Relaxed structures: In0.5625Al0.4375As/In0.5Ga0.5Sb on GaSb(110)

Each layer is strained to the substrate's lattice, and an alloy is one quasirandom cell.

A superlattice of the two layers (Al14As32Ga16In34Sb32), relaxed in r2SCAN:
128
Lattice="8.6394 0 0 0 12.218 0 0 0 34.6282" pbc="T T T"
As 2.166 10.639 0.937
As 6.467 10.573 0.931
As 6.365 4.482 1.042
As 2.258 4.636 1.028
In 8.598 6 1.013
In 4.347 12.128 1.003
In 8.603 12.135 0.98
Al 4.342 5.987 1.067
As 8.531 1.604 3.023
In 2.219 9.042 3.038
As 4.431 1.467 3.142
In 2.207 2.979 3.091
Al 6.431 2.983 3.058
As 4.331 7.389 3.109
As 0.001 7.587 3.101
In 6.431 9.04 3.087
As 6.374 4.445 5.091
As 2.272 10.779 5.054
Al 4.349 12.201 5.135
In 8.605 12.199 5.119
As 2.261 4.561 5.22
Al 4.353 5.967 5.152
In 8.603 5.959 5.151
As 6.36 10.67 5.202
As 4.319 1.574 7.061
As 0.002 1.716 7.133
Al 2.209 3.015 7.136
Al 6.433 2.997 7.117
As 4.436 7.491 7.136
As 8.527 7.69 7.133
In 2.209 9.062 7.084
Al 6.432 9.07 7.117
As 2.267 4.547 9.078
Al 4.35 5.97 9.132
As 6.466 10.559 9.087
In 8.597 12.193 9.145
As 6.363 4.435 9.161
In 8.602 5.975 9.154
As 2.158 10.674 9.164
In 4.348 12.171 9.171
As 8.525 1.615 11.224
In 2.208 2.994 11.233
Al 6.429 2.995 11.213
As 4.323 7.359 11.201
In 2.217 9.037 11.226
In 6.433 9.027 11.25
As 4.435 1.476 11.345
As 0.008 7.548 11.266
As 6.369 4.441 13.242
As 2.271 10.794 13.217
In 8.608 5.942 13.347
Al 4.35 5.957 13.263
Al 4.35 12.185 13.327
In 8.61 12.18 13.293
As 2.271 4.543 13.388
As 6.369 10.682 13.352
As 4.429 7.596 15.138
Al 6.438 2.918 15.205
In 2.213 9.097 15.233
Al 6.426 9.086 15.239
As 4.332 1.5 15.314
As 0.001 1.689 15.301
Al 2.212 2.934 15.261
As 8.534 7.759 15.263
Ga 4.362 0.087 17.378
In 8.595 0.115 17.431
Sb 6.475 4.439 17.381
Sb 2.16 4.532 17.378
In 4.361 6.215 17.394
In 8.593 6.221 17.387
Sb 6.383 10.621 17.452
Sb 2.253 10.768 17.466
Sb 4.328 1.345 19.737
Sb 8.543 7.767 19.711
In 2.206 3.113 19.772
In 6.441 3.113 19.841
Sb 4.42 7.662 19.821
In 2.194 9.318 19.85
Ga 6.445 9.314 19.776
Sb 0.001 1.458 19.895
Sb 2.269 4.739 22.026
In 8.607 6.267 22.05
Ga 4.354 0.03 22.051
Ga 8.598 0.033 22.098
Ga 4.366 6.271 22.068
Sb 6.475 10.708 22.051
Sb 6.382 4.631 22.186
Sb 2.158 10.823 22.2
Sb 8.544 1.573 24.23
Sb 4.322 7.764 24.247
Sb 4.415 1.456 24.302
In 2.201 3.118 24.284
Ga 6.436 3.091 24.321
Sb 0.005 7.874 24.317
Ga 2.199 9.302 24.343
Ga 6.448 9.295 24.309
Ga 4.364 0.031 26.547
Sb 2.258 10.731 26.546
In 8.607 0.069 26.595
Sb 6.471 4.478 26.558
Sb 2.157 4.601 26.632
In 8.59 6.239 26.563
In 4.359 6.251 26.621
Sb 6.39 10.626 26.619
Sb 4.325 1.326 28.866
Sb 8.539 7.793 28.863
Ga 6.439 9.311 28.943
Sb 0.002 1.437 29.039
In 2.208 3.088 28.962
In 6.438 3.095 29.006
In 2.2 9.322 28.973
Sb 4.424 7.671 29.05
Ga 4.35 0.019 31.169
Sb 2.264 4.752 31.187
In 8.603 6.274 31.172
Sb 6.472 10.688 31.229
Ga 8.599 0.03 31.256
Ga 4.37 6.275 31.292
Sb 6.389 4.626 31.361
Sb 2.16 10.79 31.367
Sb 4.407 1.522 33.345
Sb 8.541 1.601 33.374
In 2.192 3.176 33.477
Sb 4.324 7.66 33.549
Sb 0.001 7.8 33.486
Ga 6.446 9.244 33.49
Ga 2.196 9.26 33.54
Ga 6.432 3.157 33.567
